Relaxed crystal structures

NaNO3 (R-3c), relaxed in r2SCAN+rVV10:
{"group": "R-3c", "cell": {"a": 5.05, "c": 16.079}, "sites": [["Na", "6b", 0, 0, 0], ["N", "6a", 0, 0, 0.25], ["O", "18e", 0.2478, 0, 0.25]]}

NaN3 (C2/m), relaxed in r2SCAN+rVV10:
{"group": "C2/m", "cell": {"a": 6.011, "b": 3.613, "c": 5.121, "beta": 103.98}, "sites": [["Na", "2a", 0, 0, 0], ["N", "2d", 0, 0.5, 0.5], ["N", "4i", 0.1115, 0.5, 0.7221]]}

NaNbN2 (R-3m), relaxed in r2SCAN+rVV10:
{"group": "R-3m", "cell": {"a": 3.12, "c": 16.79}, "sites": [["Na", "3a", 0, 0, 0], ["Nb", "3b", 0, 0, 0.5], ["N", "6c", 0, 0, 0.2317]]}

NaBeN (P63/mmc), relaxed in r2SCAN:
{"group": "P6_3/mmc", "cell": {"a": 2.938, "c": 7.946}, "sites": [["Na", "2a", 0, 0, 0], ["Be", "2c", "1/3", "2/3", 0.25], ["N", "2d", "1/3", "2/3", 0.75]]}

NaBeN (Cmce), relaxed in r2SCAN+rVV10:
{"group": "Cmce", "cell": {"a": 8.046, "b": 5.632, "c": 5.652}, "sites": [["Na", "8d", 0.1767, 0, 0], ["Be", "8f", 0, 0.13, 0.3693], ["N", "8f", 0, 0.1656, 0.6635]]}

LiBeN (P21/c), relaxed in r2SCAN+rVV10:
{"group": "P2_1/c", "cell": {"a": 4.864, "b": 4.71, "c": 5.777, "beta": 130.84}, "sites": [["Li", "4e", 0.3235, 0.5429, 0.2357], ["Be", "4e", 0.0825, 0.1067, 0.1891], ["N", "4e", 0.1527, 0.1965, 0.9529]]}

NaLiBe2N2 (Aea2), relaxed in r2SCAN+rVV10:
{"group": "Aea2", "cell": {"a": 5.561, "b": 5.506, "c": 8.358}, "sites": [["Na", "4a", 0, 0, 0.201], ["Li", "4a", 0, 0, 0.9029], ["Be", "8b", 0.3703, 0.1271, -0.005], ["N", "8b", 0.6642, 0.1711, -0.0145]]}

NaLiBe2N2 (C2221), relaxed in r2SCAN+rVV10:
{"group": "C222_1", "cell": {"a": 8.165, "b": 5.427, "c": 5.656}, "sites": [["Na", "4a", 0.4499, 0, 0], ["Li", "4a", 0.1446, 0, 0], ["Be", "8c", 0.2467, 0.1236, 0.3666], ["N", "8c", 0.2616, 0.1801, 0.6545]]}

NaLiBe2N2 (P2/c), relaxed in r2SCAN+rVV10:
{"group": "P2/c", "cell": {"a": 5.575, "b": 5.623, "c": 5.541, "beta": 118.44}, "sites": [["Na", "2e", 0, 0.2226, 0.25], ["Li", "2f", 0.5, 0.4045, 0.25], ["Be", "4g", 0.3893, 0.1318, 0.8496], ["N", "4g", 0.3491, 0.0751, 0.1217]]}

NaLiBe2N2 (P-1), relaxed in r2SCAN+rVV10:
{"group": "P-1", "cell": {"a": 5.111, "b": 5.041, "c": 5.708, "alpha": 86.87, "beta": 128.23, "gamma": 88.78}, "sites": [["Na", "2i", 0.3595, 0.5491, 0.2038], ["Li", "2i", 0.3135, 0.963, 0.7383], ["Be", "2i", 0.0664, 0.108, 0.1773], ["Be", "2i", 0.054, 0.3703, 0.6703], ["N", "2i", 0.1605, 0.1598, 0.9468], ["N", "2i", 0.0789, 0.3059, 0.4009]]}

NaLiBe2N2 (P21), relaxed in r2SCAN+rVV10:
{"group": "P2_1", "cell": {"a": 5.041, "b": 5.071, "c": 5.724, "beta": 127.39}, "sites": [["Na", "2a", 0.3511, 0.56, 0.9497], ["Li", "2a", 0.6818, 0.4702, 0.5187], ["Be", "2a", 0.0371, 0.1221, 0.9113], ["Be", "2a", 0.9243, 0.8826, 0.5733], ["N", "2a", 0.0831, 0.182, 0.6503], ["N", "2a", 0.8515, 0.8174, 0.8143]]}
